Relaxed structures from a DFT study of gaseous TiHF; name: fluorohydridotitanium

They can include metastable forms and fragments. An ion may have rearranged or come apart. Learned potentials proposed many of the starting structures.

The neutral form of TiHF (1 F, 1 H and 1 Ti atoms, triplet), relaxed in ωB97X-D3(BJ):
3
pbc="F F F"
Ti -0.322 0.302 -0.278
H -0.766 -1.406 -0.231
F 1.088 1.104 0.509

The cation of TiHF (1 F, 1 H and 1 Ti atoms, charge +1, doublet), relaxed in ωB97X-D3(BJ):
3
pbc="F F F"
Ti -0.41 0.371 -0.277
H -0.622 -1.269 -0.177
F 1.032 0.898 0.454

The anion of TiHF (1 F, 1 H and 1 Ti atoms, charge -1, doublet), relaxed in ωB97X-D3(BJ):
3
pbc="F F F"
Ti -0.328 0.318 -0.293
H -0.795 -1.441 -0.234
F 1.123 1.123 0.527
